Relaxed structures: R32 Ni3S2(01-12) on Pm-3m LaB6(111)

5 cells of Ni3S2(01-12) on 4 of LaB6(111), with [2-1-10] along [10-1]; the film is strained by +3.6% and +1.1% in the plane and −2.0% along its normal. The learned potential PET-MAD placed the film on the substrate, for up to three pairs of terminations. DFT then relaxed up to 6 Å on each side of the interface, with the rest of the substrate held and the rest of the film rigid, and the same atoms of each slab alone.

The interface (120 B, 20 La, 75 Ni and 50 S atoms), relaxed in r2SCAN+rVV10:
265
Lattice="5.8659 0 0 0 20.3201 0 0 0 40.32" pbc="T T F"
B 0.809 0.465 7.183
B 5.06 0.463 7.188
B 2.936 4.149 7.184
B 2.127 5.543 7.188
B 3.742 5.545 7.183
B 0.003 9.229 7.184
B 0.809 10.625 7.183
B 5.06 10.623 7.188
B 2.936 14.309 7.184
B 2.127 15.703 7.188
B 3.742 15.705 7.183
B 0.003 19.389 7.184
La 5.859 3.385 7.593
La 2.926 8.465 7.593
La 5.859 13.545 7.593
La 2.926 18.625 7.593
B 2.072 1.197 7.914
B 3.797 1.196 7.915
B 2.934 2.686 7.91
B 0.864 6.276 7.915
B 5.005 6.277 7.914
B 0.001 7.766 7.91
B 2.072 11.357 7.914
B 3.797 11.356 7.915
B 2.934 12.846 7.91
B 0.864 16.436 7.915
B 5.005 16.437 7.914
B 0.001 17.926 7.91
B 2.933 0.692 9.396
B 2.064 2.196 9.393
B 3.801 2.195 9.395
B 0 5.772 9.396
B 0.868 7.275 9.395
B 4.997 7.276 9.393
B 2.933 10.852 9.396
B 2.064 12.356 9.393
B 3.801 12.355 9.395
B 0 15.932 9.396
B 0.868 17.435 9.395
B 4.997 17.436 9.393
La 2.936 5.074 9.951
La 0.003 10.154 9.951
La 2.936 15.234 9.951
La 0.003 20.314 9.951
B 0.879 2.88 10.37
B 4.985 2.88 10.371
B 5.864 4.404 10.372
B 2.052 7.96 10.371
B 3.812 7.96 10.37
B 2.931 9.484 10.372
B 0.879 13.04 10.37
B 4.985 13.04 10.371
B 5.864 14.564 10.372
B 2.052 18.12 10.371
B 3.812 18.12 10.37
B 2.931 19.644 10.372
B 0 2.37 11.815
B 0.881 3.895 11.815
B 4.985 3.895 11.815
B 2.933 7.45 11.815
B 2.052 8.975 11.815
B 3.814 8.975 11.815
B 0 12.53 11.815
B 0.881 14.055 11.815
B 4.985 14.055 11.815
B 2.933 17.61 11.815
B 2.052 19.135 11.815
B 3.814 19.135 11.815
La 2.933 1.693 12.294
La 0 6.773 12.294
La 2.933 11.853 12.294
La 0 16.933 12.294
B 0 1.009 12.776
B 2.051 4.576 12.785
B 3.812 4.582 12.785
B 2.927 6.102 12.788
B 0.882 9.656 12.793
B 4.982 9.66 12.793
B 0.005 11.183 12.791
B 2.06 14.718 12.788
B 3.817 14.724 12.792
B 2.937 16.251 12.789
B 0.875 19.803 12.771
B 4.986 19.808 12.776
B 0.889 0.49 14.199
B 4.998 0.5 14.217
B 2.934 4.066 14.215
B 2.037 5.585 14.226
B 3.8 5.598 14.229
B 5.862 9.149 14.226
B 0.888 10.679 14.231
B 4.986 10.686 14.226
B 2.937 14.219 14.236
B 2.055 15.731 14.218
B 3.814 15.736 14.232
B 5.864 19.283 14.205
La 0.008 3.388 14.68
La 2.893 8.471 14.716
La 2.92 18.608 14.672
La 0.029 13.56 14.758
B 2.074 1.164 15.146
B 3.825 1.194 15.174
B 2.945 2.7 15.158
B 0.855 6.265 15.19
B 4.965 6.273 15.207
B 5.86 7.796 15.198
B 2.063 11.363 15.211
B 3.823 11.364 15.216
B 2.936 12.893 15.241
B 0.876 16.377 15.183
B 4.991 16.401 15.199
B 0.002 17.912 15.162
B 2.924 0.677 16.61
B 2.026 2.189 16.55
B 5.832 5.772 16.649
B 0.882 7.274 16.642
B 0.91 17.435 16.572
B 3.764 2.193 16.659
B 4.985 7.319 16.663
B 2.97 10.849 16.655
B 2.04 12.335 16.669
B 3.827 12.396 16.69
B 0.028 15.895 16.673
B 5.037 17.425 16.661
La 5.777 10.146 17.034
La 2.95 5.033 17.112
La 5.815 20.294 17.053
La 2.987 15.341 17.177
B 0.773 2.88 17.348
B 3.811 18.205 17.418
B 3.001 19.564 17.39
B 4.992 2.937 17.462
B 5.8 4.342 17.477
B 2.17 7.867 17.502
B 3.781 8.031 17.544
B 2.12 18.126 17.501
B 2.967 9.491 17.615
B 5.032 13.103 17.63
B 0.851 12.88 17.747
B 5.753 14.585 17.745
Ni 1.053 7.654 19.185
S 1.775 9.711 19.212
Ni 0.622 3.417 19.308
S 1.66 13.711 19.303
S 1.323 17.656 19.334
S 1.274 1.247 19.402
S 1.311 5.494 19.448
Ni 0.783 11.655 19.633
Ni 0.682 15.565 19.58
Ni 0.611 19.575 20.035
Ni 2.746 12.615 20.744
Ni 2.526 4.459 20.808
Ni 2.678 8.549 20.77
Ni 2.572 16.722 20.789
Ni 2.593 0.421 20.866
Ni 0.418 9.512 21.233
Ni 0.438 13.594 21.22
Ni 0.297 1.401 21.334
Ni 0.292 5.475 21.349
Ni 0.328 17.581 21.369
S 1.185 11.51 21.891
S 4.088 1.333 22.035
S 1.082 3.365 21.988
S 4.064 5.373 21.995
S 1.165 7.487 21.97
S 4.185 9.457 21.967
S 4.184 13.53 21.997
S 1.135 15.55 21.988
S 4.103 17.567 22.004
S 1.141 19.587 22.13
Ni 3.291 3.295 22.728
Ni 3.327 7.368 22.71
Ni 3.391 11.405 22.685
Ni 3.325 15.484 22.689
Ni 3.327 19.533 22.755
Ni 5.608 12.459 23.347
Ni 5.541 0.266 23.422
Ni 5.538 4.332 23.409
Ni 5.575 8.408 23.372
Ni 5.551 16.49 23.415
Ni 3.348 1.279 24.135
Ni 3.342 5.355 24.122
Ni 3.375 9.409 24.116
Ni 3.38 13.455 24.105
Ni 3.36 17.523 24.132
S 1.181 1.208 24.808
S 4.117 3.306 24.811
S 1.181 5.272 24.808
S 4.128 7.376 24.793
S 1.181 9.336 24.808
S 4.134 11.435 24.79
S 1.181 13.4 24.808
S 4.114 15.479 24.804
S 1.181 17.464 24.808
S 4.12 19.545 24.834
Ni 0.439 3.235 25.481
Ni 0.439 7.299 25.481
Ni 0.439 11.363 25.481
Ni 0.439 15.427 25.481
Ni 0.439 19.491 25.481
Ni 2.645 0.189 26.2
Ni 2.645 4.253 26.2
Ni 2.645 8.317 26.2
Ni 2.645 12.381 26.2
Ni 2.645 16.445 26.2
Ni 0.429 1.223 26.916
Ni 0.429 5.287 26.916
Ni 0.429 9.351 26.916
Ni 0.429 13.415 26.916
Ni 0.429 17.479 26.916
S 4.114 1.169 27.608
S 1.184 3.244 27.59
S 4.114 5.233 27.608
S 1.184 7.308 27.59
S 4.114 9.297 27.608
S 1.184 11.372 27.59
S 4.114 13.361 27.608
S 1.184 15.436 27.59
S 4.114 17.425 27.608
S 1.184 19.5 27.59
Ni 3.368 3.17 28.291
Ni 3.368 7.234 28.291
Ni 3.368 11.298 28.291
Ni 3.368 15.362 28.291
Ni 3.368 19.426 28.291
Ni 5.568 0.142 29.004
Ni 5.568 4.206 29.004
Ni 5.568 8.27 29.004
Ni 5.568 12.334 29.004
Ni 5.568 16.398 29.004
Ni 3.344 1.143 29.72
Ni 3.344 5.207 29.72
Ni 3.344 9.271 29.72
Ni 3.344 13.335 29.72
Ni 3.344 17.399 29.72
S 1.166 1.095 30.383
S 4.135 3.135 30.38
S 1.166 5.16 30.383
S 4.135 7.199 30.38
S 1.166 9.224 30.383
S 4.135 11.263 30.38
S 1.166 13.288 30.383
S 4.135 15.327 30.38
S 1.166 17.352 30.383
S 4.135 19.391 30.38
Ni 0.326 3.122 31.102
Ni 0.326 7.186 31.102
Ni 0.326 11.25 31.102
Ni 0.326 15.315 31.102
Ni 0.326 19.378 31.102
Ni 2.607 3.888 31.604
Ni 2.607 7.953 31.604
Ni 2.607 12.017 31.604
Ni 2.607 16.081 31.604
Ni 2.607 20.145 31.604
Ni 0.809 1.168 32.501
Ni 0.809 5.232 32.501
Ni 0.809 9.296 32.501
Ni 0.809 13.36 32.501
Ni 0.809 17.424 32.501
S 1.232 3.197 33.15
S 1.232 7.261 33.15
S 1.232 11.325 33.15
S 1.232 15.389 33.15
S 1.232 19.453 33.15

The strained slab of R32 Ni3S2(01-12) alone (75 Ni and 50 S atoms), relaxed in r2SCAN+rVV10:
125
Lattice="5.8659 0 0 0 20.3201 0 0 0 28" pbc="T T F"
S 1.297 1.222 7.068
S 1.297 5.286 7.068
S 1.297 9.35 7.068
S 1.297 13.414 7.068
S 1.297 17.478 7.068
Ni 0.797 3.249 7.684
Ni 0.797 7.313 7.684
Ni 0.797 11.377 7.684
Ni 0.797 15.441 7.684
Ni 0.797 19.505 7.684
Ni 2.651 0.45 8.572
Ni 2.651 4.513 8.572
Ni 2.651 8.578 8.572
Ni 2.651 12.642 8.572
Ni 2.651 16.706 8.572
Ni 0.385 1.283 9.106
Ni 0.385 5.347 9.106
Ni 0.385 9.412 9.106
Ni 0.385 13.476 9.106
Ni 0.385 17.54 9.106
S 4.146 1.284 9.805
S 1.162 3.304 9.821
S 4.146 5.348 9.805
S 1.162 7.368 9.821
S 4.146 9.412 9.805
S 1.162 11.432 9.821
S 4.146 13.476 9.805
S 1.162 15.496 9.821
S 4.146 17.54 9.805
S 1.162 19.561 9.821
Ni 3.35 3.266 10.5
Ni 3.35 7.33 10.5
Ni 3.35 11.394 10.5
Ni 3.35 15.458 10.5
Ni 3.35 19.522 10.5
Ni 5.579 0.215 11.2
Ni 5.579 4.279 11.2
Ni 5.579 8.343 11.2
Ni 5.579 12.407 11.2
Ni 5.579 16.471 11.2
Ni 3.373 1.246 11.919
Ni 3.373 5.311 11.919
Ni 3.373 9.375 11.919
Ni 3.373 13.439 11.919
Ni 3.373 17.503 11.919
S 1.197 1.159 12.608
S 4.141 3.262 12.604
S 1.197 5.223 12.608
S 4.141 7.326 12.604
S 1.197 9.287 12.608
S 4.141 11.39 12.604
S 1.197 13.351 12.608
S 4.141 15.454 12.604
S 1.197 17.415 12.608
S 4.141 19.518 12.604
Ni 0.455 3.186 13.281
Ni 0.455 7.25 13.281
Ni 0.455 11.314 13.281
Ni 0.455 15.378 13.281
Ni 0.455 19.442 13.281
Ni 2.661 0.14 14
Ni 2.661 4.204 14
Ni 2.661 8.268 14
Ni 2.661 12.332 14
Ni 2.661 16.396 14
Ni 0.445 1.174 14.716
Ni 0.445 5.238 14.716
Ni 0.445 9.302 14.716
Ni 0.445 13.366 14.716
Ni 0.445 17.43 14.716
S 4.13 1.12 15.408
S 1.2 3.195 15.39
S 4.13 5.184 15.408
S 1.2 7.259 15.39
S 4.13 9.248 15.408
S 1.2 11.323 15.39
S 4.13 13.312 15.408
S 1.2 15.387 15.39
S 4.13 17.376 15.408
S 1.2 19.451 15.39
Ni 3.384 3.121 16.091
Ni 3.384 7.185 16.091
Ni 3.384 11.249 16.091
Ni 3.384 15.313 16.091
Ni 3.384 19.377 16.091
Ni 5.584 0.093 16.804
Ni 5.584 4.157 16.804
Ni 5.584 8.221 16.804
Ni 5.584 12.285 16.804
Ni 5.584 16.349 16.804
Ni 3.36 1.094 17.52
Ni 3.36 5.158 17.52
Ni 3.36 9.222 17.52
Ni 3.36 13.286 17.52
Ni 3.36 17.35 17.52
S 1.182 1.046 18.183
S 4.151 3.086 18.18
S 1.182 5.111 18.183
S 4.151 7.15 18.18
S 1.182 9.175 18.183
S 4.151 11.214 18.18
S 1.182 13.239 18.183
S 4.151 15.278 18.18
S 1.182 17.303 18.183
S 4.151 19.342 18.18
Ni 0.342 3.073 18.902
Ni 0.342 7.137 18.902
Ni 0.342 11.201 18.902
Ni 0.342 15.265 18.902
Ni 0.342 19.329 18.902
Ni 2.623 3.839 19.404
Ni 2.623 7.904 19.404
Ni 2.623 11.967 19.404
Ni 2.623 16.032 19.404
Ni 2.623 20.096 19.404
Ni 0.825 1.119 20.301
Ni 0.825 5.183 20.301
Ni 0.825 9.247 20.301
Ni 0.825 13.311 20.301
Ni 0.825 17.375 20.301
S 1.248 3.148 20.95
S 1.248 7.212 20.95
S 1.248 11.276 20.95
S 1.248 15.34 20.95
S 1.248 19.404 20.95
